Relaxed structures: F-43m AlP(110) on Pbcm PbO(100)

5 cells of AlP(110) on 4 of PbO(100), with [001] along [010]; the film is strained by +0.7% and −2.2% in the plane and +0.2% along its normal. The learned potential PET-MAD placed the film on the substrate, for up to three pairs of terminations. DFT then relaxed up to 6 Å on each side of the interface, with the rest of the substrate held and the rest of the film rigid, and the same atoms of each slab alone.

The interface (50 Al, 64 O, 50 P and 64 Pb atoms), relaxed in r2SCAN+rVV10:
228
Lattice="0 5.5022 0 -18.8959 0 0 0 0 56" pbc="T T F"
Pb -15.341 2.788 7.3
Pb -10.617 2.788 7.3
Pb -5.893 2.788 7.3
Pb -1.169 2.788 7.3
Pb -17.703 5.42 7.298
Pb -12.979 5.42 7.298
Pb -8.255 5.42 7.298
Pb -3.531 5.42 7.298
O -17.702 3.232 7.863
O -12.978 3.232 7.863
O -8.254 3.232 7.863
O -3.53 3.232 7.863
O -15.341 4.978 7.862
O -10.617 4.978 7.862
O -5.893 4.978 7.862
O -1.169 4.978 7.862
O -17.704 0.485 9.453
O -12.98 0.485 9.453
O -8.256 0.485 9.453
O -3.532 0.485 9.453
O -15.339 2.225 9.456
O -10.615 2.225 9.456
O -5.891 2.225 9.456
O -1.167 2.225 9.456
Pb -15.338 0.038 10.017
Pb -10.614 0.038 10.017
Pb -5.891 0.038 10.017
Pb -1.167 0.038 10.017
Pb -17.7 2.67 10.021
Pb -12.976 2.67 10.021
Pb -8.252 2.67 10.021
Pb -3.528 2.67 10.021
Pb -15.353 2.809 13.229
Pb -10.629 2.809 13.229
Pb -5.905 2.809 13.229
Pb -1.181 2.809 13.229
Pb -17.715 5.444 13.229
Pb -12.991 5.444 13.229
Pb -8.267 5.444 13.229
Pb -3.543 5.444 13.229
O -17.715 3.254 13.799
O -12.991 3.254 13.799
O -8.267 3.254 13.799
O -3.543 3.254 13.799
O -15.353 4.999 13.799
O -10.629 4.999 13.799
O -5.905 4.999 13.799
O -1.181 4.999 13.799
O -17.715 0.503 15.39
O -12.991 0.503 15.39
O -8.267 0.503 15.39
O -3.543 0.503 15.39
O -15.353 2.248 15.39
O -10.629 2.248 15.39
O -5.905 2.248 15.39
O -1.181 2.248 15.39
Pb -15.353 0.058 15.961
Pb -10.629 0.058 15.961
Pb -5.905 0.058 15.961
Pb -1.181 0.058 15.961
Pb -17.715 2.693 15.961
Pb -12.991 2.693 15.961
Pb -8.267 2.693 15.961
Pb -3.543 2.693 15.961
Pb -15.353 2.809 19.144
Pb -10.629 2.809 19.144
Pb -5.905 2.809 19.144
Pb -1.181 2.809 19.144
Pb -17.715 5.444 19.144
Pb -12.991 5.444 19.144
Pb -8.267 5.444 19.144
Pb -3.543 5.444 19.144
O -17.715 3.254 19.714
O -12.991 3.254 19.714
O -8.267 3.254 19.714
O -3.543 3.254 19.714
O -15.353 4.999 19.714
O -10.629 4.999 19.714
O -5.905 4.999 19.714
O -1.181 4.999 19.714
O -17.715 0.503 21.306
O -12.991 0.503 21.306
O -8.267 0.503 21.306
O -3.543 0.503 21.306
O -15.353 2.248 21.306
O -10.629 2.248 21.306
O -5.905 2.248 21.306
O -1.181 2.248 21.306
Pb -15.353 0.058 21.876
Pb -10.629 0.058 21.876
Pb -5.905 0.058 21.876
Pb -1.181 0.058 21.876
Pb -17.715 2.693 21.876
Pb -12.991 2.693 21.876
Pb -8.267 2.693 21.876
Pb -3.543 2.693 21.876
Pb -15.369 2.793 25.095
Pb -10.647 2.813 25.11
Pb -5.899 2.813 25.109
Pb -1.173 2.794 25.096
Pb -17.72 5.432 25.115
Pb -12.994 5.441 25.095
Pb -3.55 5.441 25.092
Pb -8.272 5.453 25.069
O -8.273 3.267 25.621
O -15.361 4.975 25.63
O -1.183 4.976 25.632
O -17.72 3.244 25.707
O -13.008 3.254 25.67
O -3.537 3.255 25.664
O -10.637 4.996 25.659
O -5.909 4.997 25.659
O -12.991 0.514 27.249
O -3.554 0.517 27.245
O -8.272 0.554 27.21
O -17.721 0.48 27.283
O -15.383 2.206 27.253
O -1.16 2.209 27.254
O -10.659 2.261 27.283
O -5.888 2.264 27.283
Pb -15.345 0.005 27.814
Pb -1.201 0.007 27.815
Pb -10.618 0.066 27.829
Pb -5.925 0.069 27.829
Pb -17.719 2.645 27.84
Pb -13.027 2.685 27.815
Pb -8.273 2.734 27.779
Pb -3.518 2.688 27.811
P -15.793 1.465 30.929
P -0.7 1.462 30.93
P -12.013 1.399 30.953
P -8.246 1.369 30.952
P -4.478 1.396 30.953
Al -17.695 2.661 31.404
Al -13.891 2.615 31.478
Al -10.125 2.553 31.533
Al -6.366 2.551 31.533
Al -2.601 2.61 31.484
Al -15.803 0.247 32.948
Al -0.689 0.245 32.95
Al -12.017 0.208 32.981
Al -8.245 0.187 32.989
Al -4.476 0.205 32.983
P -17.694 4.346 33.02
P -13.918 4.332 33.045
P -2.574 4.33 33.047
P -10.136 4.297 33.065
P -6.356 4.296 33.065
P -15.808 1.545 34.957
P -12.03 1.538 34.966
P -8.246 1.529 34.966
P -4.462 1.537 34.966
P -0.683 1.545 34.958
Al -13.919 2.949 34.987
Al -10.136 2.932 35.007
Al -6.355 2.931 35.007
Al -2.572 2.948 34.989
Al -17.694 2.961 34.971
Al -15.804 0.201 36.916
Al -12.025 0.201 36.916
Al -8.246 0.201 36.916
Al -4.467 0.201 36.916
Al -0.687 0.201 36.916
P -17.694 4.309 36.916
P -13.915 4.309 36.916
P -10.135 4.309 36.916
P -6.356 4.309 36.916
P -2.577 4.309 36.916
P -15.804 1.558 38.852
P -12.025 1.558 38.852
P -8.246 1.558 38.852
P -4.467 1.558 38.852
P -0.688 1.558 38.852
Al -17.694 2.952 38.852
Al -13.915 2.952 38.852
Al -10.135 2.952 38.852
Al -6.356 2.952 38.852
Al -2.577 2.952 38.852
Al -15.804 0.201 40.789
Al -12.025 0.201 40.789
Al -8.246 0.201 40.789
Al -4.467 0.201 40.789
Al -0.687 0.201 40.789
P -17.694 4.309 40.788
P -13.915 4.309 40.788
P -10.135 4.309 40.788
P -6.356 4.309 40.788
P -2.577 4.309 40.788
P -15.804 1.558 42.724
P -12.025 1.558 42.724
P -8.246 1.558 42.724
P -4.467 1.558 42.724
P -0.688 1.558 42.724
Al -17.694 2.952 42.725
Al -13.915 2.952 42.725
Al -10.135 2.952 42.725
Al -6.356 2.952 42.725
Al -2.577 2.952 42.725
Al -15.803 0.186 44.634
Al -12.024 0.186 44.634
Al -8.244 0.186 44.634
Al -4.465 0.186 44.634
Al -0.686 0.186 44.634
P -17.694 4.285 44.675
P -13.914 4.285 44.675
P -10.135 4.285 44.675
P -6.356 4.285 44.675
P -2.577 4.285 44.675
P -15.806 1.559 46.571
P -12.027 1.559 46.571
P -8.248 1.559 46.571
P -4.469 1.559 46.571
P -0.69 1.559 46.571
Al -17.695 2.957 46.673
Al -13.916 2.957 46.673
Al -10.136 2.957 46.673
Al -6.357 2.957 46.673
Al -2.578 2.957 46.673
Al -15.808 5.293 48.079
Al -12.029 5.293 48.079
Al -8.25 5.293 48.079
Al -4.471 5.293 48.079
Al -0.692 5.293 48.079
P -17.699 4.162 48.703
P -13.92 4.162 48.703
P -10.141 4.162 48.703
P -6.361 4.162 48.703
P -2.582 4.162 48.703

The strained slab of F-43m AlP(110) alone (50 Al and 50 P atoms), relaxed in r2SCAN+rVV10:
100
Lattice="0 5.5022 0 -18.8959 0 0 0 0 32" pbc="T T F"
P -15.804 1.415 7.1
P -12.026 1.415 7.1
P -8.247 1.416 7.101
P -4.467 1.416 7.101
P -0.687 1.415 7.1
Al -17.693 2.558 7.723
Al -13.915 2.558 7.723
Al -10.136 2.558 7.723
Al -6.357 2.558 7.724
Al -2.576 2.558 7.724
Al -15.804 0.217 9.134
Al -12.025 0.217 9.134
Al -8.245 0.217 9.134
Al -4.466 0.217 9.134
Al -0.687 0.217 9.134
P -17.693 4.32 9.239
P -13.914 4.32 9.239
P -10.135 4.32 9.239
P -6.356 4.32 9.239
P -2.576 4.32 9.239
P -15.803 1.536 11.138
P -12.024 1.536 11.138
P -8.245 1.536 11.138
P -4.465 1.536 11.138
P -0.686 1.536 11.138
Al -17.692 2.944 11.181
Al -13.914 2.944 11.18
Al -10.134 2.944 11.181
Al -6.355 2.944 11.181
Al -2.576 2.944 11.181
Al -15.803 0.205 13.098
Al -12.024 0.205 13.098
Al -8.245 0.205 13.098
Al -4.465 0.205 13.098
Al -0.686 0.205 13.098
P -17.692 4.313 13.098
P -13.913 4.313 13.098
P -10.134 4.313 13.098
P -6.355 4.313 13.098
P -2.576 4.313 13.098
P -15.803 1.562 15.034
P -12.024 1.562 15.034
P -8.245 1.562 15.034
P -4.465 1.562 15.034
P -0.686 1.562 15.034
Al -17.692 2.956 15.034
Al -13.913 2.956 15.034
Al -10.134 2.956 15.034
Al -6.355 2.956 15.034
Al -2.576 2.956 15.034
Al -15.803 0.205 16.97
Al -12.024 0.205 16.97
Al -8.245 0.205 16.97
Al -4.465 0.205 16.97
Al -0.686 0.205 16.97
P -17.692 4.313 16.97
P -13.913 4.313 16.97
P -10.134 4.313 16.97
P -6.355 4.313 16.97
P -2.576 4.313 16.97
P -15.803 1.562 18.906
P -12.024 1.562 18.906
P -8.245 1.562 18.906
P -4.465 1.562 18.906
P -0.686 1.562 18.906
Al -17.692 2.956 18.906
Al -13.913 2.956 18.906
Al -10.134 2.956 18.906
Al -6.355 2.956 18.906
Al -2.576 2.956 18.906
Al -15.801 0.19 20.816
Al -12.022 0.19 20.816
Al -8.243 0.19 20.816
Al -4.464 0.19 20.816
Al -0.685 0.19 20.816
P -17.692 4.29 20.857
P -13.913 4.29 20.857
P -10.134 4.29 20.857
P -6.355 4.29 20.857
P -2.575 4.29 20.857
P -15.805 1.563 22.753
P -12.026 1.563 22.753
P -8.247 1.563 22.753
P -4.468 1.563 22.753
P -0.688 1.563 22.753
Al -17.693 2.961 22.855
Al -13.914 2.961 22.855
Al -10.135 2.961 22.855
Al -6.356 2.961 22.855
Al -2.577 2.961 22.855
Al -15.807 5.297 24.26
Al -12.028 5.297 24.26
Al -8.249 5.297 24.26
Al -4.47 5.297 24.26
Al -0.69 5.297 24.26
P -17.698 4.166 24.885
P -13.918 4.166 24.885
P -10.139 4.166 24.885
P -6.36 4.166 24.885
P -2.581 4.166 24.885
